Relaxed crystal structures

UW4C4 (P4/m), relaxed in r2SCAN:
{"group": "P4/m", "cell": {"a": 8.375, "c": 3.15}, "sites": [["U", "1a", 0, 0, 0], ["U", "1d", 0.5, 0.5, 0.5], ["W", "4j", 0.1572, 0.387, 0], ["W", "4k", 0.1423, 0.6821, 0.5], ["C", "4j", 0.2896, 0.6075, 0], ["C", "4k", 0.0872, 0.2287, 0.5]]}

WReC (P3m1), relaxed in r2SCAN:
{"group": "P3m1", "cell": {"a": 2.954, "c": 4.791}, "sites": [["C", "1a", 0, 0, 0], ["W", "1b", "1/3", "2/3", 0.2697], ["Re", "1c", "2/3", "1/3", 0.7439]]}

WReC (P63mc), relaxed in r2SCAN:
{"group": "P6_3mc", "cell": {"a": 2.859, "c": 10.148}, "sites": [["C", "2b", "1/3", "2/3", 0.25], ["W", "2b", "2/3", "1/3", 0.3936], ["Re", "2b", "2/3", "1/3", 0.1167]]}

WMoBC (Cmcm), relaxed in r2SCAN:
{"group": "Cmcm", "cell": {"a": 3.104, "b": 17.393, "c": 3.069}, "sites": [["W", "4c", 0, 0.0722, 0.25], ["Mo", "4c", 0, 0.3161, 0.25], ["B", "4c", 0, 0.4713, 0.25], ["C", "4c", 0, 0.1918, 0.25]]}

WAlC2 (P-6m2), relaxed in r2SCAN:
{"group": "P-6m2", "cell": {"a": 2.991, "c": 5.278}, "sites": [["Al", "1a", 0, 0, 0], ["W", "1b", 0, 0, 0.5], ["C", "2h", "1/3", "2/3", 0.2519]]}

W4B4C3 (P63/mmc), relaxed in r2SCAN:
{"group": "P6_3/mmc", "cell": {"a": 2.926, "c": 27.963}, "sites": [["C", "2d", "2/3", "1/3", 0.25], ["W", "4f", "1/3", "2/3", 0.3007], ["C", "4f", "2/3", "1/3", 0.3513], ["W", "4f", "1/3", "2/3", 0.4021], ["B", "4f", "2/3", "1/3", 0.4567], ["B", "4f", "1/3", "2/3", 0.4815]]}

W3Re2B4C3 (P3m1), relaxed in r2SCAN:
{"group": "P3m1", "cell": {"a": 2.906, "c": 16.014}, "sites": [["Re", "1b", "1/3", "2/3", 0], ["C", "1c", "2/3", "1/3", 0.0858], ["W", "1b", "1/3", "2/3", 0.1761], ["C", "1c", "2/3", "1/3", 0.2642], ["W", "1b", "1/3", "2/3", 0.3534], ["C", "1c", "2/3", "1/3", 0.4418], ["W", "1b", "1/3", "2/3", 0.5309], ["B", "1c", "2/3", "1/3", 0.6302], ["B", "1b", "1/3", "2/3", 0.6714], ["Re", "1c", "2/3", "1/3", 0.7683], ["B", "1b", "1/3", "2/3", 0.8613], ["B", "1c", "2/3", "1/3", 0.9069]]}
